Relaxed point defects in Y2HfO5 (Cmcm)

Each is one defect in a periodic cell, named by the atoms that it adds and removes. Nearby atoms may have rearranged, and its site needn't be the most stable one. Unless it was free, the lattice is the bulk crystal's, which may come from another functional.

One interstitial Se atom (Hf10O50SeY20, charge -2), loosely relaxed in r2SCAN:
81
Lattice="0 0 -10.8348 0 11.1871 0 10.2271 5.5936 0" pbc="T T T"
Y 0.056 1.492 -10.058
Y 6.148 7.14 -10.102
Y 2.041 7.189 -10.092
Y 4.014 12.68 -10.06
Y 8.163 12.744 -10.098
O 2.036 2.524 -9.998
O 4.105 7.95 -9.882
O 8.215 7.919 -9.884
O 6.085 13.504 -9.888
O 10.209 13.553 -9.873
O 4.589 10.579 -9.622
O 9.689 16.174 -9.627
O 6.08 5.028 -9.539
O 2.039 5.102 -9.527
O 8.214 10.628 -9.539
O 0.006 3.01 -8.129
O 4.068 2.989 -8.129
Hf 2.036 3.64 -8.129
Hf 6.109 3.586 -8.129
O 2.054 8.438 -8.13
O 6.176 8.489 -8.129
Hf 8.196 9.188 -8.129
Hf 4.117 9.299 -8.13
Se 2.013 11.378 -8.132
O 8.116 14.079 -8.129
Hf 10.203 14.916 -8.128
O 6.081 5.027 -6.719
O 2.039 5.102 -6.731
O 8.215 10.628 -6.719
O 4.589 10.578 -6.637
O 9.686 16.173 -6.63
O 4.105 7.95 -6.377
O 8.215 7.919 -6.374
O 6.085 13.505 -6.371
O 10.208 13.553 -6.385
O 2.036 2.524 -6.261
Y 0.056 1.493 -6.2
Y 6.148 7.14 -6.157
Y 2.04 7.19 -6.167
Y 4.014 12.679 -6.199
Y 8.162 12.743 -6.16
Y 6.102 3.991 -4.722
Y 2.038 4.064 -4.69
Y 4.137 9.604 -4.699
Y 8.203 9.589 -4.722
Y 10.167 15.198 -4.698
O 2.039 8.894 -4.468
O 4.078 3.252 -4.431
O 6.169 8.798 -4.438
O 10.226 8.846 -4.43
O 8.137 14.391 -4.438
O 0.091 0.533 -4.142
O 6.141 6.099 -4.132
O 2.039 6.188 -4.122
O 3.987 11.719 -4.141
O 8.171 11.694 -4.132
Hf 0.031 1.959 -2.712
O 2.039 2.633 -2.712
Hf 6.162 7.525 -2.712
Hf 2.04 7.608 -2.712
O 8.196 8.131 -2.712
O 4.106 8.195 -2.712
Hf 4.05 13.147 -2.712
Hf 8.146 13.118 -2.711
O 6.11 13.726 -2.711
O 10.201 13.79 -2.711
O 0.093 0.533 -1.282
O 6.142 6.099 -1.292
O 2.038 6.188 -1.301
O 3.989 11.72 -1.284
O 8.172 11.694 -1.291
O 4.079 3.253 -0.994
O 6.168 8.798 -0.986
O 10.226 8.846 -0.994
O 2.039 8.894 -0.955
O 8.138 14.391 -0.985
Y 6.103 3.992 -0.701
Y 2.038 4.064 -0.735
Y 4.137 9.605 -0.725
Y 8.203 9.589 -0.702
Y 10.167 15.2 -0.724

One interstitial Se atom (Hf10O50SeY20, charge +2), loosely relaxed in r2SCAN:
81
Lattice="0 0 -10.8348 0 11.1871 0 10.2271 5.5936 0" pbc="T T T"
Y 2.053 7.282 -10.162
Y 6.125 7.281 -10.16
Y 10.223 7.181 -10.134
Y 4.088 12.744 -10.143
Y 8.184 12.773 -10.135
O 4.089 8.048 -9.966
O 2.04 2.455 -9.902
O 8.188 7.957 -9.872
O 6.137 13.637 -9.901
O 10.218 13.55 -9.871
O 2.644 5.118 -9.477
O 5.542 5.113 -9.479
O 4.09 10.666 -9.544
O 8.21 10.665 -9.541
O 10.196 16.26 -9.542
Se 4.097 5.46 -8.343
O 4.089 2.586 -8.093
O 0.037 2.993 -8.119
O 2.048 8.594 -8.138
O 6.133 8.592 -8.138
Hf 0.002 9.235 -8.125
Hf 4.089 9.24 -8.131
Hf 8.177 9.234 -8.124
O 8.143 14.178 -8.119
Hf 2.07 3.429 -8.045
Hf 6.109 3.422 -8.045
O 2.065 5.048 -6.797
O 6.108 5.048 -6.802
O 4.09 10.603 -6.68
O 8.189 10.648 -6.704
O 10.216 16.241 -6.704
O 2.035 2.318 -6.352
O 0.005 7.953 -6.389
O 8.174 7.951 -6.389
O 6.145 13.503 -6.352
O 4.088 7.944 -6.344
Y 10.185 7.145 -6.111
Y 2.037 7.186 -6.116
Y 6.141 7.186 -6.117
Y 4.089 12.666 -6.087
Y 8.223 12.738 -6.109
Y 2.043 4.033 -4.689
Y 6.137 4.033 -4.69
Y 4.09 9.586 -4.668
Y 8.181 9.636 -4.689
Y 10.224 15.231 -4.689
O 4.09 3.239 -4.487
O 0.002 3.256 -4.467
O 8.178 14.445 -4.468
O 2.033 8.826 -4.44
O 6.146 8.825 -4.44
O 2.038 6.125 -4.122
O 6.143 6.124 -4.123
O 10.212 6.149 -4.113
O 4.089 11.695 -4.084
O 8.195 11.74 -4.112
O 2.05 2.667 -2.713
Hf 2.026 7.561 -2.707
Hf 6.153 7.56 -2.707
Hf 10.211 7.587 -2.71
O 4.09 8.166 -2.692
O 8.189 8.214 -2.704
Hf 4.089 13.168 -2.728
Hf 8.196 13.18 -2.712
O 10.217 13.807 -2.705
O 6.13 13.854 -2.715
O 0.02 0.576 -1.29
O 4.088 11.761 -1.307
O 8.155 11.764 -1.291
O 1.958 6.147 -1.246
O 6.218 6.145 -1.246
O 0.011 3.283 -0.961
O 4.09 3.261 -0.996
O 2.033 8.863 -0.97
O 6.147 8.862 -0.97
O 8.169 14.469 -0.961
Y 2.067 4.027 -0.801
Y 6.113 4.025 -0.801
Y 4.09 9.663 -0.764
Y 8.196 9.663 -0.733
Y 10.211 15.256 -0.732

One interstitial Se atom (Hf10O50SeY20, charge +4), loosely relaxed in r2SCAN:
81
Lattice="0 0 -10.8348 0 11.1871 0 10.2271 5.5936 0" pbc="T T T"
Y 2.036 7.066 -10.206
Y 6.208 7.098 -10.166
Y 10.22 7.184 -10.166
Y 8.097 12.69 -10.166
Y 4.085 12.778 -10.166
O 2.039 2.328 -9.88
O 8.202 7.926 -9.884
O 6.102 13.52 -9.886
O 4.081 7.865 -9.759
O 10.22 13.462 -9.757
O 2.039 5.024 -9.576
O 6.12 5.027 -9.565
O 8.182 10.62 -9.564
O 0.02 10.646 -9.437
O 4.052 10.645 -9.436
O 2.038 9.078 -8.219
Hf 4.35 9.073 -8.221
Hf 9.953 14.672 -8.219
O 0.019 2.973 -8.12
O 4.058 2.973 -8.12
Hf 2.038 3.635 -8.138
Hf 6.037 3.636 -8.137
O 6.233 8.579 -8.145
Hf 8.265 9.23 -8.136
O 8.07 14.171 -8.144
Se 2.039 10.821 -7.888
O 0.649 10.701 -6.803
O 3.427 10.7 -6.803
O 6.135 5.05 -6.712
O 2.038 5.063 -6.706
O 8.166 10.644 -6.712
O 0.012 8.032 -6.465
O 4.063 8.032 -6.464
O 2.039 2.337 -6.384
O 8.172 7.937 -6.376
O 6.131 13.532 -6.374
Y 2.036 7.129 -6.06
Y 6.151 7.141 -6.106
Y 10.206 7.276 -6.07
Y 8.153 12.735 -6.107
Y 4.098 12.872 -6.071
Y 2.038 4.035 -4.67
Y 6.151 4.043 -4.682
Y 8.154 9.637 -4.683
Y 0.014 9.596 -4.597
Y 4.066 9.595 -4.592
O 4.088 3.242 -4.46
O 6.102 8.844 -4.475
O 10.216 8.835 -4.46
O 8.203 14.438 -4.476
O 2.04 8.809 -4.449
O 10.138 6.112 -4.183
O 4.165 11.707 -4.185
O 2.039 6.149 -4.123
O 6.101 6.148 -4.131
O 8.202 11.741 -4.131
O 2.038 2.552 -2.739
Hf 10.208 7.537 -2.718
Hf 2.037 7.568 -2.69
Hf 6.151 7.558 -2.708
O 8.161 8.189 -2.721
O 0.012 8.259 -2.701
O 4.064 8.257 -2.7
Hf 4.097 13.132 -2.717
Hf 8.155 13.152 -2.709
O 6.142 13.78 -2.722
O 2.038 6.109 -1.31
O 6.151 6.119 -1.314
O 10.223 6.093 -1.308
O 4.08 11.687 -1.307
O 8.15 11.713 -1.315
O 4.085 3.206 -0.995
O 10.218 8.799 -0.995
O 2.039 8.801 -0.908
O 6.109 8.815 -0.934
O 8.195 14.408 -0.934
Y 2.037 3.977 -0.759
Y 6.132 4.009 -0.745
Y 4.086 9.615 -0.738
Y 8.172 9.603 -0.743
Y 10.218 15.21 -0.736

One interstitial Se atom (Hf10O50SeY20, charge -1, atomic moments summing to 0.8 μB), relaxed in r2SCAN:
81
Lattice="0 0 -10.8348 0 11.1871 0 10.2271 5.5936 0" pbc="T T T"
Y 0.011 1.562 -10.124
Y 2.045 7.175 -10.117
Y 6.138 7.162 -10.124
Y 4.078 12.749 -10.125
Y 8.179 12.756 -10.124
O 2.044 2.517 -9.951
O 0.001 7.968 -9.898
O 4.088 7.968 -9.895
O 8.18 7.956 -9.899
O 6.136 13.549 -9.899
O 2.044 5.102 -9.527
O 6.075 5.053 -9.541
O 4.674 10.635 -9.534
O 8.24 10.647 -9.54
O 9.642 16.229 -9.535
Se 2.048 10.786 -9.395
Hf 2.043 3.631 -8.16
O 0 2.97 -8.138
O 4.089 2.97 -8.138
Hf 6.133 3.606 -8.141
O 6.149 8.515 -8.116
Hf 4.089 9.194 -8.129
Hf 8.181 9.2 -8.14
O 8.168 14.105 -8.119
Hf 10.224 14.789 -8.131
O 2.044 8.28 -8.044
O 2.045 5.023 -6.705
O 6.151 5.033 -6.718
O 4.097 10.61 -6.704
O 8.167 10.628 -6.718
O 10.221 16.204 -6.705
O 2.045 2.329 -6.396
O 4.117 7.931 -6.372
O 8.198 7.924 -6.383
O 6.119 13.517 -6.385
O 10.199 13.524 -6.371
Y 0.011 1.537 -6.158
Y 4.079 12.725 -6.158
Y 2.044 7.124 -6.135
Y 6.151 7.143 -6.144
Y 8.166 12.737 -6.143
Y 2.045 4.004 -4.714
Y 6.129 4.016 -4.711
Y 4.094 9.604 -4.7
Y 8.188 9.61 -4.711
Y 10.223 15.196 -4.701
O 0 3.233 -4.475
O 4.09 3.233 -4.476
O 2.045 8.825 -4.472
O 6.147 8.834 -4.468
O 8.17 14.429 -4.468
O 0 0.533 -4.133
O 2.046 6.09 -4.11
O 6.137 6.122 -4.127
O 4.089 11.72 -4.133
O 8.179 11.716 -4.127
Hf -0.001 1.972 -2.718
O 2.045 2.603 -2.72
Hf 2.046 7.558 -2.721
Hf 6.135 7.565 -2.715
O 4.104 8.191 -2.73
O 8.182 8.201 -2.722
Hf 4.092 13.159 -2.718
Hf 8.184 13.159 -2.715
O 6.135 13.794 -2.722
O 10.214 13.785 -2.73
O 2.046 6.144 -1.299
O 6.145 6.135 -1.299
O 10.224 6.145 -1.304
O 4.094 11.738 -1.305
O 8.171 11.729 -1.299
O 2.045 8.811 -1.059
O 4.099 3.26 -0.988
O 6.13 8.838 -0.984
O 10.217 8.853 -0.987
O 8.187 14.432 -0.985
Y 6.143 4.03 -0.721
Y 2.045 4.052 -0.736
Y 0.011 9.64 -0.699
Y 4.079 9.639 -0.699
Y 8.173 9.624 -0.72

One interstitial Se atom (Hf10O50SeY20, charge +1, atomic moments summing to 0.8 μB), loosely relaxed in r2SCAN:
81
Lattice="0 0 -10.8348 0 11.1871 0 10.2271 5.5936 0" pbc="T T T"
Y 1.994 7.28 -10.202
Y 6.18 7.277 -10.2
Y 0.012 1.586 -10.144
Y 4.087 12.757 -10.142
Y 8.163 12.772 -10.144
O 2.053 2.417 -9.889
O 4.087 8.019 -9.949
O 8.207 7.978 -9.91
O 6.123 13.602 -9.889
O 10.194 13.573 -9.911
O 4.087 10.66 -9.569
O 8.18 10.666 -9.556
O 10.223 16.261 -9.556
O 2.003 5.106 -9.487
O 6.165 5.104 -9.487
Se 4.081 5.258 -9.407
O 2.04 8.591 -8.172
O 6.135 8.59 -8.17
Hf 4.087 9.232 -8.151
O 4.088 2.829 -8.082
O 10.221 8.557 -8.124
Hf 0.007 9.231 -8.144
Hf 8.166 9.23 -8.143
O 8.181 14.153 -8.123
Hf 1.989 3.524 -8.046
Hf 6.184 3.522 -8.046
O 2.004 5.002 -6.711
O 6.17 5.002 -6.712
O 4.088 10.626 -6.723
O 8.19 10.639 -6.722
O 10.212 16.233 -6.722
O 2.02 2.3 -6.372
O 0.019 7.936 -6.408
O 4.087 7.924 -6.424
O 8.156 7.935 -6.408
O 6.154 13.486 -6.371
Y 2.05 7.132 -6.17
Y 6.125 7.132 -6.169
Y 10.181 7.138 -6.127
Y 4.088 12.71 -6.123
Y 8.222 12.732 -6.128
Y 2.035 4.024 -4.69
Y 6.14 4.023 -4.69
Y 0.002 9.621 -4.716
Y 4.087 9.59 -4.723
Y 8.173 9.619 -4.716
O 4.088 3.23 -4.492
O 2.041 8.823 -4.492
O 6.134 8.822 -4.491
O 10.216 8.837 -4.482
O 8.187 14.431 -4.481
O 2.055 6.134 -4.143
O 6.12 6.133 -4.142
O 10.211 6.133 -4.124
O 4.087 11.691 -4.129
O 8.192 11.726 -4.124
O 2.041 2.627 -2.731
Hf 2.033 7.576 -2.744
Hf 6.142 7.574 -2.743
Hf 10.217 7.585 -2.728
O 4.087 8.201 -2.721
O 8.181 8.22 -2.728
Hf 4.089 13.156 -2.746
Hf 8.186 13.177 -2.729
O 6.135 13.813 -2.731
O 10.221 13.813 -2.729
O 1.989 6.16 -1.305
O 6.186 6.158 -1.304
O 10.223 6.171 -1.302
O 4.088 11.748 -1.314
O 8.177 11.764 -1.302
O 4.088 3.217 -1.037
O 0.018 3.283 -0.985
O 2.026 8.884 -0.999
O 6.148 8.882 -0.999
O 8.158 14.469 -0.986
Y 2.065 4.044 -0.774
Y 6.112 4.043 -0.773
Y 4.088 9.664 -0.781
Y 8.206 9.665 -0.754
Y 10.195 15.26 -0.754

One interstitial Se atom (Hf10O50SeY20, charge +3, atomic moments summing to 0.8 μB), loosely relaxed in r2SCAN:
81
Lattice="0 0 -10.8348 0 11.1871 0 10.2271 5.5936 0" pbc="T T T"
Y 2.038 7.075 -10.164
Y 6.195 7.114 -10.158
Y 10.212 7.175 -10.157
Y 8.108 12.708 -10.158
Y 4.092 12.768 -10.157
O 2.038 2.316 -9.88
O 4.108 7.879 -9.886
O 8.193 7.936 -9.873
O 6.11 13.529 -9.873
O 10.195 13.474 -9.886
O 2.041 5.006 -9.577
O 6.143 5.032 -9.561
O 8.16 10.626 -9.56
O 0.082 10.627 -9.433
O 3.991 10.625 -9.433
O 2.038 8.384 -8.178
Hf 4.135 8.999 -8.231
Hf 10.168 14.595 -8.232
O 0 2.986 -8.117
O 4.077 2.985 -8.117
Hf 2.038 3.642 -8.131
Hf 6.104 3.633 -8.136
O 6.123 8.572 -8.145
Hf 8.198 9.226 -8.136
O 8.18 14.167 -8.147
Se 2.038 11.08 -7.873
O 0.675 10.7 -6.801
O 3.401 10.698 -6.801
O 2.038 5.067 -6.713
O 6.155 5.058 -6.716
O 8.152 10.651 -6.716
O 8.161 7.95 -6.381
O 4.091 8.058 -6.372
O 6.142 13.544 -6.381
O 10.211 13.654 -6.372
O 2.038 2.385 -6.334
Y 2.037 7.165 -6.123
Y 6.138 7.16 -6.118
Y 10.201 7.288 -6.077
Y 8.166 12.755 -6.118
Y 4.102 12.881 -6.078
Y 2.038 4.064 -4.666
Y 6.151 4.062 -4.684
Y 8.153 9.656 -4.684
Y 0.015 9.6 -4.59
Y 4.062 9.599 -4.59
O 4.092 3.253 -4.46
O 10.212 8.847 -4.46
O 6.114 8.86 -4.46
O 8.19 14.455 -4.46
O 2.039 8.83 -4.434
O 10.129 6.13 -4.189
O 4.174 11.723 -4.189
O 2.036 6.16 -4.134
O 6.105 6.161 -4.134
O 8.2 11.755 -4.135
O 2.039 2.558 -2.738
Hf 10.205 7.541 -2.716
Hf 2.039 7.555 -2.696
Hf 6.152 7.571 -2.709
O 0.003 8.244 -2.7
O 4.074 8.242 -2.701
O 8.171 8.197 -2.722
Hf 4.099 13.134 -2.716
Hf 8.153 13.165 -2.709
O 6.133 13.788 -2.722
O 2.037 6.096 -1.326
O 6.151 6.129 -1.316
O 10.205 6.104 -1.303
O 4.098 11.697 -1.304
O 8.149 11.722 -1.317
O 4.088 3.207 -0.984
O 6.125 8.829 -0.95
O 10.217 8.801 -0.984
O 8.179 14.424 -0.95
O 2.038 8.804 -0.926
Y 2.039 3.988 -0.756
Y 6.131 4.026 -0.742
Y 4.082 9.607 -0.741
Y 8.172 9.62 -0.742
Y 10.221 15.202 -0.741

One interstitial Se atom (Hf20O100SeY40), relaxed in r2SCAN:
161
Lattice="6.1363 -5.5936 10.8348 6.1363 -5.5936 -10.8348 14.3179 5.5936 0" pbc="T T T"
Y 10.216 -3.975 -10.118
O 12.277 -3.238 -9.88
O 20.453 -0.524 -9.55
O 10.221 -2.579 -8.13
O 14.324 -2.604 -8.13
O 18.418 -2.598 -8.136
Hf 12.277 -1.972 -8.127
Hf 16.367 -1.971 -8.131
Hf 20.463 -1.96 -8.138
O 10.223 -6.118 -6.703
O 12.286 -0.577 -6.684
O 16.376 -0.548 -6.709
O 20.459 -0.537 -6.717
O 12.275 -3.268 -6.389
O 16.372 -3.254 -6.391
O 20.474 -3.254 -6.402
O 4.092 -3.242 -6.377
O 8.175 -3.24 -6.386
Y 18.423 -4.038 -6.164
Y 6.136 -4.025 -6.141
Y 10.223 -4.021 -6.144
Y 14.323 -4.034 -6.146
Y 16.386 1.549 -6.115
Y 10.221 -7.149 -4.712
Y 8.183 -1.561 -4.697
Y 12.28 -1.589 -4.685
Y 16.376 -1.568 -4.704
Y 20.463 -1.56 -4.714
O 18.42 -2.354 -4.49
O 22.502 -2.351 -4.487
O 6.136 -2.334 -4.465
O 10.227 -2.343 -4.462
O 14.331 -2.348 -4.473
O 18.411 -5.061 -4.169
O 6.133 -5.043 -4.129
O 10.222 -5.042 -4.126
O 14.314 -5.047 -4.129
O 12.274 0.5 -4.058
O 16.384 0.54 -4.111
O 10.216 -8.561 -2.714
Hf 6.137 -3.608 -2.717
Hf 10.23 -3.615 -2.711
Hf 14.331 -3.61 -2.716
Hf 18.416 -3.635 -2.744
Hf 22.492 -3.609 -2.725
O 4.095 -2.962 -2.716
O 8.186 -2.976 -2.714
O 12.281 -2.983 -2.708
O 16.367 -2.981 -2.731
O 20.463 -2.977 -2.736
Hf 12.272 1.971 -2.686
Hf 16.372 1.988 -2.708
O 14.319 2.611 -2.701
O 18.423 -5.062 -1.317
O 6.148 -5.023 -1.286
O 10.221 -5.039 -1.29
O 14.326 -5.025 -1.29
O 22.489 -5.039 -1.302
O 4.076 0.616 -1.295
O 8.178 0.558 -1.288
O 12.27 0.555 -1.26
O 16.353 0.574 -1.28
O 18.414 -2.399 -1.063
O 12.254 -7.918 -0.968
O 16.351 -7.885 -0.977
O 6.145 -2.297 -0.99
O 10.24 -2.336 -0.96
O 14.349 -2.318 -0.967
O 22.47 -2.328 -0.967
O 12.27 3.26 -0.952
O 16.363 3.304 -0.99
Y 4.096 -1.48 -0.754
Y 10.203 -7.144 -0.728
Y 14.3 -7.127 -0.728
Y 18.41 -7.147 -0.727
Y 12.29 -1.556 -0.723
Y 8.198 -1.546 -0.73
Y 16.408 -1.541 -0.736
Y 20.415 -1.545 -0.738
Y 14.308 4.057 -0.727
Y 12.258 -9.606 0.71
Y 10.226 -4.026 0.715
Y 14.34 -4.008 0.711
Y 18.412 -4.038 0.706
Y 22.478 -4.019 0.704
Y 6.099 -3.941 0.688
Y 8.183 1.566 0.722
Y 12.285 1.565 0.731
Y 16.4 1.664 0.687
O 14.296 -8.807 0.948
O 8.174 -3.238 0.941
O 16.391 -3.193 0.949
O 20.433 -3.198 0.947
O 4.095 -3.013 0.871
O 14.33 2.372 0.942
O 10.202 -8.836 0.954
O 12.287 -3.253 0.951
O 10.233 2.349 0.957
O 10.208 -6.136 1.293
O 14.327 -6.112 1.294
O 18.416 -6.131 1.292
O 22.48 -6.126 1.291
O 12.29 -0.551 1.294
O 8.198 -0.54 1.286
O 4.092 -0.446 1.311
O 16.211 -0.493 1.355
O 20.555 -0.503 1.354
Se 18.365 -0.413 1.408
O 12.256 -8.186 2.702
Hf 10.212 -7.567 2.707
Hf 14.307 -7.551 2.704
O 6.13 -2.59 2.692
O 10.23 -2.611 2.697
O 14.347 -2.64 2.724
O 22.469 -2.638 2.724
Hf 8.181 -1.972 2.697
Hf 12.282 -1.986 2.701
Hf 4.093 -1.918 2.687
O 16.374 3.01 2.691
O 18.418 -2.955 2.821
Hf 16.402 -2.07 2.782
Hf 20.422 -2.073 2.781
O 10.207 -6.137 4.12
O 14.307 -6.135 4.131
O 12.291 -0.556 4.106
O 16.401 -0.599 4.143
O 20.417 -0.598 4.14
O 8.189 -0.547 4.115
O 8.165 -3.259 4.439
O 4.091 -3.235 4.438
O 12.264 -3.256 4.452
O 16.351 -3.282 4.502
O 20.473 -3.281 4.509
Y 6.117 -4.054 4.671
Y 10.212 -4.03 4.689
Y 14.298 -4.042 4.717
Y 16.381 1.538 4.669
Y 18.412 -4.091 4.759
Y 10.226 -7.142 6.134
Y 8.165 -1.557 6.122
Y 12.27 -1.563 6.125
Y 16.366 -1.567 6.165
Y 20.447 -1.565 6.163
O 6.125 -2.349 6.35
O 18.407 -2.366 6.394
O 10.215 -2.332 6.35
O 14.315 -2.344 6.38
O 22.501 -2.336 6.381
O 14.303 -5.051 6.723
O 6.121 -5.042 6.7
O 10.216 -5.033 6.71
O 16.37 0.549 6.697
Hf 6.122 -3.601 8.111
Hf 10.214 -3.579 8.113
Hf 14.312 -3.609 8.131
O 8.164 -2.959 8.114
O 12.266 -2.969 8.122
O 16.361 -2.987 8.137
O 6.121 -5.027 9.531
O 14.32 -2.338 9.878
Y 16.362 -1.552 10.118
